Relaxed point defects in ScHf5N6 (C2/m)

Each is one defect in a periodic cell, named by the atoms that it adds and removes. Nearby atoms may have rearranged, and its site needn't be the most stable one. Unless it was free, the lattice is the bulk crystal's, which may come from another functional.

One interstitial He atom (HeHf5N6Sc), relaxed in r2SCAN with the lattice free:
13
Lattice="-2.7854 -4.8317 -0.0138 -2.8076 4.8446 0.0038 1.8409 -0.0139 -5.2962" pbc="T T T"
He -1.811 3.315 -4.693
N -2.728 -1.639 -3.904
N -0.076 0.049 -3.933
N -2.831 1.585 -3.946
Hf -1.866 -3.255 -2.644
Hf -1.875 0.004 -2.628
Hf -1.882 3.229 -2.527
N -0.969 -1.637 -1.431
N -3.743 0.01 -1.321
N -0.93 1.591 -1.326
Sc -2.753 -4.737 -0.042
Hf -2.897 -1.616 -0.038
Hf -2.772 1.524 -0.044

One interstitial O atom (Hf30N36OSc6), relaxed in r2SCAN with the lattice free:
73
Lattice="0.0004 -9.6193 -0.0015 -8.3379 -4.8093 0.0087 0.9103 4.808 -10.478" pbc="T T T"
Hf -7.396 -6.433 -10.457
Sc -4.643 -4.822 -10.471
Hf -1.868 -3.251 -10.459
Hf -4.659 -1.61 -10.464
Sc -7.418 -0.021 -10.454
Sc -1.878 0.032 -10.455
Hf -4.637 1.589 -10.471
Hf -7.42 -3.203 -10.445
N -6.487 -8.007 -9.16
N -3.71 -6.428 -9.154
N -6.495 -4.839 -9.181
N -0.953 -4.813 -9.171
N -3.693 -3.217 -9.159
N -6.486 -1.615 -9.156
N -3.708 -0.01 -9.166
N -0.948 1.589 -9.154
N -0.926 -1.631 -8.846
Hf -0.003 -6.407 -7.854
Hf -5.566 -6.403 -7.839
Hf -2.786 -4.837 -7.839
Hf 0.009 -3.254 -7.833
Hf -5.566 -3.238 -7.837
Hf -2.803 -1.593 -7.826
Hf -5.569 -0.014 -7.84
Hf 0.009 0.007 -7.833
Hf -2.786 1.584 -7.844
N -4.63 -8.033 -6.557
N -7.418 -9.632 -6.515
N -7.413 -6.429 -6.517
N -1.851 -6.429 -6.547
N -4.636 -4.815 -6.54
N -7.416 -3.215 -6.53
N -1.864 -3.223 -6.54
N -4.633 -1.615 -6.538
N -1.86 -0.006 -6.528
Hf -6.471 -8.029 -5.247
Hf -3.719 -6.421 -5.244
Sc -6.475 -4.818 -5.242
Sc -0.925 -4.826 -5.236
Hf -3.719 -3.222 -5.236
Hf -6.479 -1.616 -5.244
Hf -0.924 -1.615 -5.237
Sc -3.717 -0.012 -5.228
Hf -0.928 1.593 -5.236
N -5.565 -9.625 -3.939
N -2.763 -8.011 -3.923
N -5.576 -6.427 -3.93
N -0.011 -6.427 -3.919
N -2.764 -4.836 -3.929
N -5.564 -3.222 -3.924
N 0.01 -3.217 -3.932
N -2.771 -1.617 -3.93
N 0.004 -0.011 -3.943
Hf -7.395 -9.634 -2.628
Hf -4.624 -8.059 -2.639
Hf -7.41 -6.41 -2.627
Hf -1.848 -6.416 -2.634
Hf -4.636 -4.809 -2.634
Hf -7.399 -3.241 -2.623
Hf -1.863 -3.221 -2.632
Hf -4.623 -1.601 -2.624
Hf -1.854 -0.022 -2.627
N -0.79 -8.254 -1.403
N -3.991 -6.437 -1.424
N -0.767 -4.577 -1.408
N -6.488 -11.237 -1.3
N -3.699 -9.623 -1.282
N -6.484 -8.021 -1.319
N -6.477 -4.825 -1.304
N -3.702 -3.218 -1.304
N -0.914 -1.622 -1.33
O -1.871 -6.393 -0.63
Hf -2.766 -1.614 0.002

One interstitial F atom (FHf30N36Sc6), relaxed in r2SCAN with the lattice free:
73
Lattice="0.0004 -9.6149 -0.0005 -8.3379 -4.8071 0.0094 0.9105 4.8069 -10.4786" pbc="T T T"
Hf -1.854 -3.198 -10.472
Hf -1.769 3.187 -10.456
Sc -4.692 -4.702 -10.445
Hf -4.673 1.508 -10.445
N -6.474 -8.019 -9.17
N -6.481 -4.812 -9.176
N -0.928 -4.825 -9.195
N -3.716 -3.21 -9.165
N -6.484 -1.611 -9.157
N -0.928 -1.607 -9.176
N -3.716 -0.002 -9.179
N -0.926 1.612 -9.174
N -3.695 -6.434 -8.899
Hf 0.003 -6.395 -7.858
Hf -5.561 -3.222 -7.854
Hf 0.007 -3.234 -7.871
Hf -2.783 -1.59 -7.87
Hf -5.56 -0.013 -7.853
Hf 0.003 -0.001 -7.875
Hf -5.573 -6.396 -7.845
Hf -2.768 -4.799 -7.848
Hf -2.769 1.565 -7.844
N -4.636 -8.019 -6.555
N -7.407 -3.213 -6.56
N -1.846 -3.207 -6.559
N -4.626 -1.612 -6.561
N -7.413 -9.614 -6.543
N -7.411 -6.415 -6.55
N -1.846 -6.418 -6.546
N -4.633 -4.809 -6.543
N -1.847 -0.008 -6.542
Hf -3.699 -6.415 -5.253
Sc -0.917 -4.808 -5.258
Hf -6.489 -1.604 -5.262
Hf -0.92 -1.611 -5.258
Sc -3.699 -0.006 -5.25
Hf -0.913 1.597 -5.262
Hf -6.488 -8.02 -5.239
Sc -6.487 -4.81 -5.239
Hf -3.699 -3.208 -5.246
N -2.771 -4.813 -3.951
N 0.005 0 -3.962
N -5.54 -9.631 -3.947
N -2.765 -8.014 -3.939
N -5.547 -6.414 -3.936
N -0.003 -6.418 -3.949
N -5.546 -3.199 -3.936
N 0.002 -3.213 -3.948
N -2.783 -1.607 -3.939
Hf -4.618 -1.596 -2.715
Hf -1.833 -0.008 -2.652
Hf -7.412 -9.608 -2.645
Hf -4.631 -8.022 -2.645
Hf -7.402 -6.402 -2.625
Hf -1.847 -6.398 -2.645
Hf -4.621 -4.82 -2.638
Hf -7.404 -3.236 -2.647
Hf -1.836 -3.231 -2.645
N -6.726 -11.237 -1.429
N -3.559 -9.412 -1.409
N -3.595 -3.384 -1.395
N -6.474 -8.015 -1.321
N -0.92 -8.011 -1.341
N -3.69 -6.42 -1.338
N -6.474 -4.805 -1.298
N -0.915 -4.816 -1.323
N -0.924 -1.606 -1.32
F -4.66 -11.171 -0.633
Hf -8.334 -11.219 0.008
Hf -8.323 -8.017 -0.002
Hf -5.541 -6.415 -0.005
Sc -8.328 -4.812 0
Sc -2.765 -4.819 -0.001

One interstitial H atom (HHf30N36Sc6), relaxed in r2SCAN with the lattice free:
73
Lattice="0 9.5822 0 8.3081 -4.7911 -0.0081 0.9056 4.7911 -10.4512" pbc="T T T"
Hf 6.447 1.6 -10.448
Hf 6.447 7.979 -10.448
Sc 3.666 9.581 -10.447
N 4.607 4.79 -9.169
N 1.831 9.581 -9.16
N 7.374 9.581 -9.168
N 7.369 3.192 -9.145
N 1.83 6.392 -9.149
N 7.369 6.387 -9.145
N 4.598 7.977 -9.144
N 4.598 11.185 -9.144
N 1.83 12.769 -9.149
Hf 8.297 1.568 -7.855
Hf 2.757 4.79 -7.852
Hf 8.298 4.79 -7.857
Hf 8.297 8.011 -7.855
Hf 5.519 3.218 -7.845
Hf 5.519 6.361 -7.845
Hf 2.755 8.003 -7.841
Hf 5.531 9.581 -7.849
Hf 2.755 11.158 -7.841
N 6.451 1.599 -6.552
N 0.913 7.985 -6.553
N 6.451 7.98 -6.552
N 0.913 11.176 -6.553
N 3.686 3.195 -6.543
N 0.908 4.79 -6.53
N 6.447 4.79 -6.53
N 3.686 6.384 -6.543
N 3.677 9.581 -6.54
Hf 7.385 3.189 -5.25
Hf 7.385 6.39 -5.25
Sc 7.376 -0.002 -5.245
Hf 4.605 1.583 -5.247
Hf 1.83 3.189 -5.25
Sc 4.604 4.79 -5.227
Hf 1.83 6.39 -5.25
Hf 4.605 7.996 -5.247
Sc 1.836 9.581 -5.24
N 5.592 3.081 -3.969
N 2.644 4.79 -3.984
N 5.592 6.498 -3.969
N 8.3 -1.6 -3.931
N 5.538 -0.002 -3.948
N 2.769 1.613 -3.914
N 8.3 1.597 -3.931
N 8.287 4.79 -3.936
N 2.769 7.966 -3.914
H 4.617 4.79 -3.262
Hf 6.462 -1.569 -2.617
Hf 3.69 -0.002 -2.623
Hf 0.921 1.574 -2.62
Hf 6.462 1.566 -2.617
Hf 3.703 3.243 -2.627
Hf 0.91 4.79 -2.613
Hf 6.43 4.79 -2.63
Hf 3.703 6.336 -2.627
Hf 0.921 8.005 -2.62
N 7.378 -3.205 -1.333
N 4.605 -1.612 -1.329
N 1.842 -0.002 -1.305
N 7.38 -0.002 -1.301
N 4.605 1.609 -1.329
N 1.858 3.189 -1.328
N 7.378 3.202 -1.333
N 1.858 6.39 -1.328
N 4.606 4.79 -1.161
Hf 8.306 -1.594 -0.018
Sc 5.545 -0.002 -0.011
Hf 2.768 1.591 -0.011
Hf 8.306 1.591 -0.018
Hf 2.768 7.988 -0.011
Sc 0 9.581 -0.009

One interstitial B atom (BHf30N36Sc6), relaxed in r2SCAN with the lattice free:
73
Lattice="0.0037 9.6586 0.0031 8.3696 -4.8261 -0.0094 0.9142 4.8262 -10.4178" pbc="T T T"
Sc 9.279 -0.001 -10.419
Hf 6.496 1.609 -10.381
Hf 3.709 3.215 -10.38
Sc 6.499 4.818 -10.378
Hf 3.694 6.447 -10.404
Hf 0.933 8.04 -10.371
Sc 3.696 9.635 -10.397
N 7.385 3.208 -9.059
N 4.652 4.788 -9.064
N 1.841 6.408 -9.111
N 7.427 6.444 -9.099
N 4.667 8.043 -9.11
N 7.423 9.647 -9.109
N 1.847 9.671 -9.121
N 4.662 11.302 -9.053
N 1.842 12.868 -9.098
Hf 8.38 1.591 -7.821
Hf 2.766 4.845 -7.816
Hf 8.385 4.811 -7.826
Hf 5.553 6.431 -7.823
Hf 2.773 8.051 -7.829
Hf 8.363 8.06 -7.817
Hf 5.564 9.64 -7.817
Hf 2.774 11.221 -7.818
Hf 5.569 3.226 -7.561
N 6.61 1.412 -6.595
N 3.468 3.199 -6.607
N 6.633 5.031 -6.593
N 0.917 4.808 -6.489
N 3.702 6.462 -6.515
N 0.96 8.04 -6.5
N 6.512 8.037 -6.513
N 3.697 9.617 -6.499
N 0.916 11.274 -6.5
N 5.552 3.244 -5.427
Sc 7.427 -0.001 -5.2
Hf 4.572 1.483 -5.161
Hf 1.848 3.217 -5.194
Hf 7.573 3.213 -5.166
Sc 4.571 4.967 -5.162
Hf 1.861 6.426 -5.211
Hf 7.432 6.441 -5.197
Hf 4.649 8.041 -5.205
Sc 1.855 9.655 -5.205
B 5.567 3.233 -3.958
N 8.369 -1.617 -3.88
N 5.565 -0.054 -3.886
N 2.743 1.587 -3.873
N 8.416 1.591 -3.881
N 2.737 4.843 -3.879
N 8.408 4.85 -3.896
N 5.585 6.494 -3.866
N 2.788 8.038 -3.865
Hf 6.496 -1.593 -2.569
Hf 3.72 -0.007 -2.558
Hf 0.93 1.58 -2.562
Hf 6.495 1.599 -2.579
Hf 3.718 3.238 -2.557
Hf 0.927 4.834 -2.562
Hf 6.515 4.828 -2.565
Hf 3.722 6.421 -2.56
Hf 0.927 8.062 -2.556
N 7.442 -3.188 -1.283
N 4.644 -1.614 -1.273
N 1.865 -0.009 -1.269
N 7.442 -0.022 -1.276
N 4.633 1.58 -1.272
N 1.832 3.215 -1.295
N 7.464 3.219 -1.271
N 4.635 4.856 -1.256
N 1.875 6.44 -1.28
Hf 8.368 1.607 -0.008
Hf 5.589 3.217 -0.034

One interstitial P atom (Hf30N36PSc6), relaxed in r2SCAN with the lattice free:
73
Lattice="0.0137 -9.6433 -0.0216 -8.3663 -4.8098 -0.0068 0.9006 4.7968 -10.5137" pbc="T T T"
Sc -4.666 -4.87 -10.505
Hf -1.909 -3.27 -10.516
Hf -4.692 -1.663 -10.501
Hf 0.888 -1.671 -10.516
Sc -1.915 -0.052 -10.499
Hf -4.696 1.566 -10.512
Hf 0.868 1.569 -10.491
Hf -1.925 3.154 -10.499
Sc 0.872 4.766 -10.511
N -6.545 -8.079 -9.214
N -3.767 -6.493 -9.197
N -6.561 -4.878 -9.21
N -0.973 -4.884 -9.236
N -3.764 -3.27 -9.207
N -6.558 -1.655 -9.191
N -0.963 -1.659 -9.217
N -3.768 -0.037 -9.216
N -0.981 1.553 -9.196
Hf -5.621 -6.47 -7.895
Hf -2.85 -4.874 -7.926
Hf -5.607 -3.304 -7.929
Hf -0.055 -3.27 -7.921
Hf -2.829 -1.649 -7.92
Hf -0.054 -0.056 -7.896
Hf -5.611 -0.039 -7.919
Hf -2.83 1.536 -7.895
Hf -0.06 3.167 -7.897
N -7.451 -9.679 -6.868
N -4.72 -8.082 -6.581
N -7.465 -6.512 -6.581
N -1.944 -6.483 -6.64
N -4.693 -4.879 -6.573
N -7.453 -3.283 -6.633
N -1.926 -3.236 -6.626
N -4.655 -1.677 -6.629
N -1.924 -0.08 -6.599
Sc -1.111 -4.798 -5.387
Hf -6.416 -1.721 -5.362
Hf -3.778 -6.49 -5.269
Sc -6.554 -4.892 -5.264
Hf -3.743 -3.262 -5.273
Hf -0.97 -1.64 -5.269
Sc -3.741 -0.037 -5.259
Hf -1.019 1.479 -5.305
Hf -6.609 -8.204 -5.222
N -7.627 -9.904 -4.531
N -5.62 -6.5 -3.96
P -0.062 -6.469 -3.964
N -2.875 -4.839 -3.954
N -5.359 -9.673 -3.884
N -2.848 -8.092 -3.95
N -5.562 -3.271 -3.949
N -2.816 -1.652 -3.925
N -0.041 -0.08 -3.941
N -0.143 -3.021 -3.836
Hf -4.658 -11.262 -2.637
Hf -4.653 -8.075 -2.624
Hf -1.973 -6.46 -2.56
Hf -7.46 -6.416 -2.618
Hf -4.681 -4.85 -2.621
Hf -7.446 -3.314 -2.573
Hf -1.888 -3.26 -2.613
Hf -1.886 -0.029 -2.61
Hf -7.39 -9.598 -2.48
N -6.493 -11.272 -1.287
N -3.719 -9.677 -1.315
N -0.961 -8.085 -1.282
N -6.518 -8.025 -1.271
N -3.778 -6.453 -1.289
N -6.516 -4.866 -1.272
N -0.956 -4.828 -1.264
N -3.742 -3.241 -1.319
N -0.967 -1.638 -1.305

One interstitial Cl atom (ClHf30N36Sc6), relaxed in r2SCAN with the lattice free:
73
Lattice="0.0019 9.6642 0.0037 8.3746 -4.8304 -0.012 0.9164 4.8283 -10.5273" pbc="T T T"
Hf 3.712 3.211 -10.494
Sc 6.494 4.814 -10.5
Hf 3.692 6.43 -10.493
Hf 9.265 6.419 -10.505
Hf 6.492 8.044 -10.491
Sc 3.703 9.643 -10.499
Hf 1.034 8.266 -10.372
Hf 6.233 11.271 -10.363
Sc 1.051 14.227 -10.372
N 7.42 3.216 -9.181
N 4.631 4.824 -9.212
N 7.424 6.434 -9.186
N 4.63 8.039 -9.191
N 7.405 9.634 -9.182
N 1.857 6.435 -9.149
N 1.88 9.715 -9.111
N 4.552 11.249 -9.103
N 1.869 12.81 -9.095
Hf 8.351 1.576 -7.916
Hf 5.551 3.248 -7.874
Hf 2.8 4.833 -7.866
Hf 8.333 4.827 -7.87
Hf 5.559 6.407 -7.907
Hf 2.795 8.048 -7.869
Hf 8.335 8.049 -7.858
Hf 5.556 9.63 -7.864
Hf 2.778 11.241 -7.872
N 6.5 1.598 -6.589
N 3.697 3.214 -6.563
N 0.921 4.831 -6.582
N 6.505 4.83 -6.553
N 3.689 6.434 -6.581
N 0.917 8.024 -6.596
N 6.496 8.024 -6.567
N 0.895 11.271 -6.554
N 3.701 9.646 -6.544
Sc 7.432 0.005 -5.283
Hf 4.642 1.599 -5.254
Hf 1.852 3.23 -5.264
Hf 7.438 3.19 -5.294
Sc 4.626 4.819 -5.286
Hf 1.835 6.426 -5.251
Hf 4.619 8.028 -5.285
Sc 1.856 9.641 -5.265
Hf 7.421 6.429 -5.233
N 8.509 -1.358 -4.054
N 8.509 4.562 -4.065
N 5.551 0.002 -3.959
N 5.557 3.184 -3.952
N 5.257 6.423 -4.044
N 2.805 1.599 -3.949
N 8.369 1.608 -3.94
N 2.768 4.826 -3.941
N 2.781 8.028 -3.925
N 7.418 6.436 -3.22
Hf 6.449 -1.52 -2.72
Hf 1.016 1.588 -2.726
Hf 6.45 4.72 -2.723
Hf 3.698 -0.025 -2.616
Hf 6.527 1.587 -2.616
Hf 3.691 3.233 -2.618
Hf 0.92 4.827 -2.601
Hf 3.697 6.408 -2.611
Hf 0.923 8.048 -2.606
N 4.659 -1.623 -1.327
N 1.845 0.006 -1.312
N 7.415 -0.032 -1.316
N 4.644 1.604 -1.318
N 1.839 3.187 -1.313
N 7.417 3.218 -1.322
N 4.671 4.821 -1.306
N 1.844 6.441 -1.309
Cl 7.466 -3.292 -0.888

One interstitial Al atom (AlHf30N36Sc6), relaxed in r2SCAN with the lattice free:
73
Lattice="0.0062 9.6948 0.0069 8.3983 -4.842 -0.0146 0.9227 4.8405 -10.4705" pbc="T T T"
Hf 3.738 3.247 -10.426
Sc 6.535 4.842 -10.437
Hf 3.709 6.463 -10.442
Hf 9.311 6.465 -10.442
Hf 6.536 8.096 -10.44
Hf 0.999 8.203 -10.351
Sc 3.734 9.684 -10.435
Hf 6.392 1.621 -10.343
Sc 1.019 14.385 -10.324
N 4.675 4.872 -9.153
N 7.44 3.284 -9.087
N 1.909 6.464 -9.078
N 7.454 6.473 -9.125
N 4.678 8.061 -9.133
N 7.442 9.647 -9.098
N 1.885 9.761 -9.097
N 4.598 11.308 -9.112
N 1.886 12.867 -9.082
Hf 8.398 1.598 -7.908
Hf 5.579 3.241 -7.836
Hf 2.81 4.848 -7.833
Hf 8.397 4.852 -7.819
Hf 5.6 6.442 -7.83
Hf 2.802 8.105 -7.837
Hf 8.399 8.095 -7.808
Hf 5.586 9.718 -7.828
Hf 2.821 11.292 -7.808
N 6.566 1.615 -6.558
N 3.729 3.257 -6.54
N 0.936 4.867 -6.533
N 6.555 4.878 -6.512
N 3.724 6.472 -6.548
N 6.54 8.049 -6.521
N 0.934 8.053 -6.548
N 3.73 9.67 -6.521
N 0.896 11.317 -6.503
Sc 7.463 0.015 -5.257
Hf 4.663 1.616 -5.267
Hf 7.469 3.217 -5.273
Sc 4.658 4.837 -5.252
Hf 1.887 3.242 -5.249
Hf 1.867 6.462 -5.231
Hf 4.656 8.084 -5.249
Sc 1.89 9.696 -5.244
Hf 7.471 6.467 -5.06
N 8.53 4.624 -4.052
N 8.535 -1.383 -4.029
N 5.341 6.461 -4.023
N 5.575 0.04 -3.939
N 2.872 1.618 -3.934
N 8.421 1.63 -3.916
N 5.575 3.174 -3.943
N 2.789 4.867 -3.914
N 2.802 8.062 -3.898
N 7.474 6.461 -2.996
Hf 1.119 1.627 -2.665
Hf 6.443 4.693 -2.664
Hf 6.463 -1.464 -2.632
Hf 3.733 -0.004 -2.621
Hf 6.557 1.61 -2.62
Hf 3.729 3.26 -2.618
Hf 0.932 4.839 -2.601
Hf 3.75 6.445 -2.603
Hf 0.93 8.113 -2.6
N 4.608 -1.581 -1.302
N 1.939 -0.026 -1.295
N 7.47 0.078 -1.294
N 4.666 1.63 -1.295
N 7.464 3.16 -1.302
N 1.94 3.272 -1.299
N 4.614 4.817 -1.289
N 1.869 6.482 -1.308
Al 7.502 -3.281 -1.224
